Relaxed structures from a DFT study of the reaction C5HF6O2* + H* → Hhfac at a full inhibitor layer of hexafluoroacetylacetone (enol) (bound by Hhfac + OH* → C5HO2F6* + H2O; 2.7 per nm²) on amorphous Al2O3 with 7.2 OH per nm²

They can include metastable forms and reference structures, such as a clean host or a free molecule. Learned potentials proposed many of the starting structures, and made any amorphous part.

A slab (Al36C10F12H12O62), relaxed in r2SCAN+rVV10 with the first 52 atoms held:
132
Lattice="10.3634 0 0 -0.0736 10.699 0 0 0 30" pbc="T T F"
H 0.559 4.656 6
H 9.607 0.713 6.199
H 5.632 10.403 6.731
O 0.467 5.129 6.829
O 9.748 10.666 6.761
H 9.216 6.821 7.071
O 5.081 10.394 7.52
H 5.85 3.325 7.611
H 1.074 0.032 7.696
O 8.667 6.339 7.703
O 9.895 2.857 7.856
O 7.309 9.059 7.923
O 7.394 1.112 8.008
O 5.21 2.731 8.013
O 2.407 3.369 8.13
Al 9.449 4.684 8.081
Al 1.776 5.05 8.104
O 2.843 6.349 8.106
Al 8.641 10.293 8.097
O 1.708 0.529 8.281
Al 1.059 2.227 8.485
Al 5.694 1.061 8.626
O 7.882 4.029 8.639
O 9.609 8.793 8.656
Al 8.473 2.212 8.85
Al 5.698 9.097 8.78
Al 8.071 7.672 8.858
O 3.776 9.044 9.201
Al 3.864 3.176 9.336
O 0.419 4.942 9.326
O 9.387 0.712 9.424
Al 3.141 7.388 9.432
O 4.031 1.361 9.509
O 6.329 7.542 9.528
Al 2.936 10.63 9.5
O 5.972 10.427 9.972
Al 6.879 4.149 10.114
O 0.801 2.328 10.245
O 5.134 4.168 10.174
Al 10.305 8.272 10.16
O 1.593 7.613 10.329
O 9.011 7.104 10.36
O 7.605 2.534 10.503
O 2.728 4.054 10.619
Al 0.226 0.58 10.739
O 4.096 6.629 10.674
Al 0.954 4.024 10.781
O 1.936 10.629 10.955
O 7.274 5.504 11.122
Al 5.875 6.843 11.183
O 9.971 9.604 11.252
Al 4.009 4.947 11.604
Al 8.877 5.95 11.745
Al 5.933 10.155 11.676
O 10.078 4.576 11.95
Al 8.075 1.802 12.067
Al 1.958 7.254 12.055
O 9.808 1.339 12.212
O 6.347 8.422 12.167
O 7.145 0.419 12.486
O 2.501 5.667 12.598
O 5.231 5.967 12.614
O 4.443 10.534 12.642
O 0.263 7.463 12.719
Al 2.557 10.418 12.652
O 4.526 3.559 12.789
O 2.779 8.558 12.91
Al 10.106 9.155 12.909
O 7.643 3.065 13.186
O 2.339 1.431 13.301
O 8.676 5.983 13.549
O 0.897 10.25 13.56
Al 0.417 1.252 13.721
Al 3.544 2.539 13.804
Al 6.048 3.295 13.789
Al 9.722 4.389 13.804
Al 7.021 8.473 13.816
O 8.743 8.957 14.004
Al 5.163 0.097 14.309
O 0.275 2.902 14.345
Al 2.344 5.417 14.344
Al 5.232 6.119 14.318
O 5.06 1.849 14.526
O 0.646 5.44 14.564
Al 10.221 7.008 14.621
Al 2.781 8.281 14.692
H 1.677 3.363 14.811
O 2.648 3.717 14.816
O 6.551 7.142 14.818
O 6.55 9.942 14.796
O 6.073 4.676 14.88
O 3.595 6.614 14.887
O 9.322 0.961 15.008
O 3.701 9.81 15.124
O 1.196 7.971 15.215
O 8.754 4.185 15.334
Al 7.692 5.637 15.335
Al 8.296 10.232 15.284
Al 9.372 2.608 15.78
H 3.199 10.38 15.803
O 8.995 6.838 15.927
H 8.776 7.652 16.43
O 2.467 0.777 16.547
O 8.519 9.406 16.774
O 8.051 2.258 17.046
O 0.367 2.589 16.975
O 7.069 5.424 17.124
F 5.193 0.866 17.228
F 1.38 5.41 17.547
H 9.086 9.745 17.466
C 2.903 1.354 17.56
C 1.188 3.078 17.795
C 4.203 0.759 18.143
C 6.644 4.864 18.139
C 2.375 2.492 18.194
C 7.643 2.523 18.216
C 0.851 4.471 18.352
F 9.892 4.663 18.397
F 5.34 6.844 18.368
F 3.964 10.157 18.402
C 6.948 3.609 18.712
F 7.287 0.273 18.925
H 2.938 2.955 18.989
C 5.639 5.702 18.973
F 9.274 1.1 19.141
C 7.957 1.391 19.22
F 4.494 5.011 19.152
F 4.618 1.361 19.262
F 1.344 4.661 19.581
H 6.583 3.49 19.724
F 6.137 5.978 20.188
F 7.691 1.709 20.49
